Relaxed point defects in Sr4PdZn3 (Pmm2)

Each is one defect in a periodic cell, named by the atoms that it adds and removes. Nearby atoms may have rearranged, and its site needn't be the most stable one. Unless it was free, the lattice is the bulk crystal's, which may come from another functional.

One interstitial H atom (HPd4Sr16Zn12), relaxed in r2SCAN with the lattice free:
33
Lattice="-9.1434 0 0 4.5717 -8.9965 -0.0001 -4.5717 -0.0001 11.8036" pbc="T T T"
Sr 0.005 -8.992 0.002
Sr 4.547 -8.992 0.002
Sr -4.567 -4.482 0.002
Sr -0.025 -4.482 0.002
Zn -6.868 -2.239 1.029
Zn 2.276 -6.783 1.06
Zn -2.296 -6.691 1.06
Zn -2.296 -2.239 1.152
Zn -2.296 -8.939 2.298
Zn -6.868 -4.535 2.298
Zn -2.296 -4.456 2.447
Zn -2.296 -0.022 2.447
Sr -4.582 -6.737 3.434
Sr -0.01 -6.737 3.434
Sr -9.006 -2.239 3.527
Sr -4.729 -2.239 3.527
H -6.868 -2.239 4.837
Sr -6.868 -8.985 6.085
Sr -2.296 -4.489 6.085
Sr -6.868 -4.387 6.053
Sr -6.868 -0.09 6.053
Zn -4.582 -6.737 7.025
Zn -0.01 -6.737 7.025
Zn -9.219 -2.239 7.121
Zn -4.516 -2.239 7.121
Pd -4.586 -8.978 8.325
Pd -0.006 -8.978 8.325
Pd -9.158 -4.496 8.325
Pd -4.578 -4.496 8.325
Sr -2.296 -6.756 9.315
Sr -6.868 -6.718 9.315
Sr -11.439 -2.239 9.377
Sr -6.868 -2.239 9.37

One Sr vacancy (Pd6Sr23Zn18, net moment 1 μB), relaxed in r2SCAN:
47
Lattice="9.0909 -4.5193 0 -4.5455 0 -11.8046 -9.0909 13.558 -23.6092" pbc="T T T"
Sr -9.201 11.366 -31.926
Sr -6.802 9.063 -29.349
Zn -4.574 6.79 -28.437
Zn -9.103 11.307 -28.44
Pd -9.123 9.048 -27.158
Pd -4.604 8.934 -26.99
Sr -2.296 6.729 -26.151
Sr -6.855 11.292 -26.158
Sr -6.84 6.787 -26.126
Sr -4.466 9.146 -23.783
Sr -0.033 4.527 -23.672
Zn -6.831 6.803 -22.615
Zn -6.85 11.295 -22.639
Zn -2.295 6.799 -22.548
Zn -6.828 9.051 -21.319
Zn -2.287 4.513 -21.234
Zn -2.322 9.024 -21.197
Sr 0.002 2.22 -20.176
Sr -4.603 6.75 -20.17
Sr 0.009 6.834 -20.181
Sr -2.338 4.51 -17.554
Sr 2.246 4.522 -17.58
Sr 2.261 -0.186 -17.223
Zn -0.016 2.252 -16.658
Zn -4.552 6.793 -16.637
Pd -0.009 4.521 -15.368
Pd -0.058 0.1 -15.227
Pd -4.524 4.639 -15.207
Zn -5.502 2.269 -14.832
Sr -2.265 2.275 -14.385
Sr 2.255 2.317 -14.357
Sr 0.109 -0.109 -12.043
Sr 4.407 -0.108 -12.023
Sr 0.006 4.529 -11.904
Zn -2.281 2.255 -10.938
Zn 2.282 2.248 -10.789
Zn 2.221 -2.259 -10.525
Zn -2.306 0.011 -9.693
Zn -2.314 4.515 -9.614
Zn 2.252 0.028 -9.413
Sr 4.631 -2.262 -8.469
Sr -0.076 2.242 -8.526
Sr 2.256 -0.005 -5.71
Sr 6.801 -4.317 -5.385
Pd 0.025 -0.1 -3.404
Zn 5.475 -2.26 -2.99
Sr 8.929 -4.403 -0.235

One Zn vacancy (Pd6Sr24Zn17, net moment 1.2 μB), relaxed in r2SCAN:
47
Lattice="9.0909 -4.5193 0 -4.5455 0 -11.8046 -9.0909 13.558 -23.6092" pbc="T T T"
Sr -9.068 11.302 -31.934
Sr -6.763 9.023 -29.285
Sr -2.307 9.021 -29.28
Zn -4.535 6.736 -28.395
Zn -9.039 11.299 -28.359
Pd -9.048 9.039 -27.087
Pd -4.544 8.829 -26.924
Sr -6.652 11.297 -26.157
Sr -6.802 6.758 -26.083
Sr -2.267 6.758 -26.091
Sr -9.055 9.053 -23.653
Sr -4.545 4.52 -23.604
Sr -4.544 9 -23.61
Zn -6.833 6.772 -22.518
Zn -2.255 6.762 -22.518
Zn -6.794 11.296 -22.544
Zn -2.27 4.519 -21.188
Zn -6.814 9.037 -21.197
Zn -2.264 9.029 -21.215
Sr -0.003 2.264 -20.133
Sr -4.547 6.774 -20.119
Sr 0.02 6.776 -20.143
Sr 2.209 0.006 -17.478
Sr -2.304 4.516 -17.502
Sr 2.308 4.522 -17.509
Zn -4.594 2.255 -16.554
Zn 0.002 2.303 -16.589
Zn -4.544 6.778 -16.564
Pd -4.59 4.518 -15.285
Pd -0.001 4.52 -15.268
Pd -0.01 0.207 -15.121
Sr 2.115 -2.265 -14.352
Sr -2.276 2.279 -14.286
Sr 2.261 2.281 -14.281
Sr 4.514 -0.012 -11.862
Sr -0.002 0.034 -11.809
Zn 2.248 -2.266 -10.779
Zn -2.279 2.268 -10.748
Zn 2.284 2.278 -10.71
Zn -2.284 0.002 -9.413
Zn 2.268 0.006 -9.406
Zn -2.294 4.516 -9.397
Sr 4.53 -2.264 -8.454
Sr -0.026 2.257 -8.309
Sr 2.305 0.02 -5.669
Pd -0.002 -0.003 -3.489
Sr 0.004 -0.007 -0.086
